Relaxed structures: V11Co

A uniaxial stress strained V11Co along [001]. Positive strain is tensile. Indices refer to the conventional cell of the ordered crystal (Immm). On the cubic axes of the simpler crystal in which V and Co aren't told apart, [001] is of the type <110>. The atoms and the rest of the lattice relaxed, so that the only stress is the imposed one.

V11Co (Immm), relaxed in PBEsol:
{"group": "Immm", "cell": {"a": 4.193, "b": 5.868, "c": 12.291}, "sites": [["Co", "2d", 0, 0.5, 0], ["V", "2a", 0, 0, 0], ["V", "4h", 0, 0.248, 0.5], ["V", "4i", 0, 0, 0.3334], ["V", "4j", 0, 0.5, 0.3354], ["V", "8l", 0, 0.2505, 0.1656]]}

V11Co (Immm), relaxed in HSE06:
{"group": "Immm", "cell": {"a": 4.304, "b": 5.939, "c": 11.91}, "sites": [["Co", "2d", 0, 0.5, 0], ["V", "2a", 0, 0, 0], ["V", "4h", 0, 0.2432, 0.5], ["V", "4i", 0, 0, 0.3326], ["V", "4j", 0, 0.5, 0.3378], ["V", "8l", 0, 0.2522, 0.1654]]}

V11Co (Immm), -2.4% uniaxial strain along [001], relaxed in r2SCAN:
{"group": "Immm", "cell": {"a": 4.302, "b": 5.957, "c": 12.013}, "sites": [["Co", "2d", 0, 0.5, 0], ["V", "2a", 0, 0, 0], ["V", "4h", 0, 0.245, 0.5], ["V", "4i", 0, 0, 0.3331], ["V", "4j", 0, 0.5, 0.3364], ["V", "8l", 0, 0.2514, 0.1655]]}

V11Co (Immm), -2.4% uniaxial strain along [001], relaxed in PBEsol:
{"group": "Immm", "cell": {"a": 4.258, "b": 5.896, "c": 11.996}, "sites": [["Co", "2d", 0, 0.5, 0], ["V", "2a", 0, 0, 0], ["V", "4h", 0, 0.2465, 0.5], ["V", "4i", 0, 0, 0.3336], ["V", "4j", 0, 0.5, 0.3356], ["V", "8l", 0, 0.2506, 0.1658]]}

V11Co (Immm), -2.4% uniaxial strain along [001], relaxed in HSE06:
{"group": "Immm", "cell": {"a": 4.352, "b": 5.995, "c": 11.619}, "sites": [["Co", "2d", 0, 0.5, 0], ["V", "2a", 0, 0, 0], ["V", "4h", 0, 0.2413, 0.5], ["V", "4i", 0, 0, 0.3324], ["V", "4j", 0, 0.5, 0.3376], ["V", "8l", 0, 0.2531, 0.1657]]}

V11Co (Immm), -1.2% uniaxial strain along [001], relaxed in r2SCAN:
{"group": "Immm", "cell": {"a": 4.274, "b": 5.938, "c": 12.161}, "sites": [["Co", "2d", 0, 0.5, 0], ["V", "2a", 0, 0, 0], ["V", "4h", 0, 0.2459, 0.5], ["V", "4i", 0, 0, 0.3329], ["V", "4j", 0, 0.5, 0.3362], ["V", "8l", 0, 0.2512, 0.1654]]}

V11Co (Immm), -1.2% uniaxial strain along [001], relaxed in PBEsol:
{"group": "Immm", "cell": {"a": 4.227, "b": 5.88, "c": 12.143}, "sites": [["Co", "2d", 0, 0.5, 0], ["V", "2a", 0, 0, 0], ["V", "4h", 0, 0.2473, 0.5], ["V", "4i", 0, 0, 0.3335], ["V", "4j", 0, 0.5, 0.3355], ["V", "8l", 0, 0.2505, 0.1657]]}

V11Co (Immm), -1.2% uniaxial strain along [001], relaxed in HSE06:
{"group": "Immm", "cell": {"a": 4.328, "b": 5.966, "c": 11.761}, "sites": [["Co", "2d", 0, 0.5, 0], ["V", "2a", 0, 0, 0], ["V", "4h", 0, 0.2423, 0.5], ["V", "4i", 0, 0, 0.3325], ["V", "4j", 0, 0.5, 0.3377], ["V", "8l", 0, 0.2527, 0.1656]]}

V11Co (Immm), +1.2% uniaxial strain along [001], relaxed in r2SCAN:
{"group": "Immm", "cell": {"a": 4.208, "b": 5.909, "c": 12.456}, "sites": [["Co", "2d", 0, 0.5, 0], ["V", "2a", 0, 0, 0], ["V", "4h", 0, 0.2475, 0.5], ["V", "4i", 0, 0, 0.3324], ["V", "4j", 0, 0.5, 0.3358], ["V", "8l", 0, 0.251, 0.1653]]}

V11Co (Immm), +1.2% uniaxial strain along [001], relaxed in PBEsol:
{"group": "Immm", "cell": {"a": 4.157, "b": 5.859, "c": 12.438}, "sites": [["Co", "2d", 0, 0.5, 0], ["V", "2a", 0, 0, 0], ["V", "4h", 0, 0.2487, 0.5], ["V", "4i", 0, 0, 0.3333], ["V", "4j", 0, 0.5, 0.3351], ["V", "8l", 0, 0.2506, 0.1655]]}

V11Co (Immm), +1.2% uniaxial strain along [001], relaxed in HSE06:
{"group": "Immm", "cell": {"a": 4.28, "b": 5.916, "c": 12.047}, "sites": [["Co", "2d", 0, 0.5, 0], ["V", "2a", 0, 0, 0], ["V", "4h", 0, 0.2443, 0.5], ["V", "4i", 0, 0, 0.3325], ["V", "4j", 0, 0.5, 0.3377], ["V", "8l", 0, 0.2519, 0.1652]]}

V11Co (Immm), +2.4% uniaxial strain along [001], relaxed in r2SCAN:
{"group": "Immm", "cell": {"a": 4.168, "b": 5.904, "c": 12.604}, "sites": [["Co", "2d", 0, 0.5, 0], ["V", "2a", 0, 0, 0], ["V", "4h", 0, 0.2482, 0.5], ["V", "4i", 0, 0, 0.3324], ["V", "4j", 0, 0.5, 0.3355], ["V", "8l", 0, 0.2511, 0.1652]]}

V11Co (Immm), +2.4% uniaxial strain along [001], relaxed in PBEsol:
{"group": "Immm", "cell": {"a": 4.118, "b": 5.855, "c": 12.586}, "sites": [["Co", "2d", 0, 0.5, 0], ["V", "2a", 0, 0, 0], ["V", "4h", 0, 0.2492, 0.5], ["V", "4i", 0, 0, 0.3334], ["V", "4j", 0, 0.5, 0.3349], ["V", "8l", 0, 0.2508, 0.1653]]}

V11Co (Immm), +2.4% uniaxial strain along [001], relaxed in HSE06:
{"group": "Immm", "cell": {"a": 4.253, "b": 5.896, "c": 12.19}, "sites": [["Co", "2d", 0, 0.5, 0], ["V", "2a", 0, 0, 0], ["V", "4h", 0, 0.2454, 0.5], ["V", "4i", 0, 0, 0.3323], ["V", "4j", 0, 0.5, 0.3378], ["V", "8l", 0, 0.2517, 0.1651]]}

V11Co (Immm), +2.4% uniaxial strain along [001], other dimensions held, relaxed in r2SCAN:
{"group": "Immm", "cell": {"a": 4.242, "b": 5.921, "c": 12.604}, "sites": [["Co", "2d", 0, 0.5, 0], ["V", "2a", 0, 0, 0], ["V", "4h", 0, 0.2478, 0.5], ["V", "4i", 0, 0, 0.3321], ["V", "4j", 0, 0.5, 0.3359], ["V", "8l", 0, 0.2509, 0.1653]]}

V11Co (Immm), +2.4% uniaxial strain along [001], other dimensions held, relaxed in PBEsol:
{"group": "Immm", "cell": {"a": 4.193, "b": 5.868, "c": 12.586}, "sites": [["Co", "2d", 0, 0.5, 0], ["V", "2a", 0, 0, 0], ["V", "4h", 0, 0.2489, 0.5], ["V", "4i", 0, 0, 0.3329], ["V", "4j", 0, 0.5, 0.3353], ["V", "8l", 0, 0.2505, 0.1654]]}

V11Co (Immm), +2.4% uniaxial strain along [001], other dimensions held, relaxed in HSE06:
{"group": "Immm", "cell": {"a": 4.304, "b": 5.94, "c": 12.19}, "sites": [["Co", "2d", 0, 0.5, 0], ["V", "2a", 0, 0, 0], ["V", "4h", 0, 0.2446, 0.5], ["V", "4i", 0, 0, 0.3324], ["V", "4j", 0, 0.5, 0.338], ["V", "8l", 0, 0.2519, 0.1651]]}
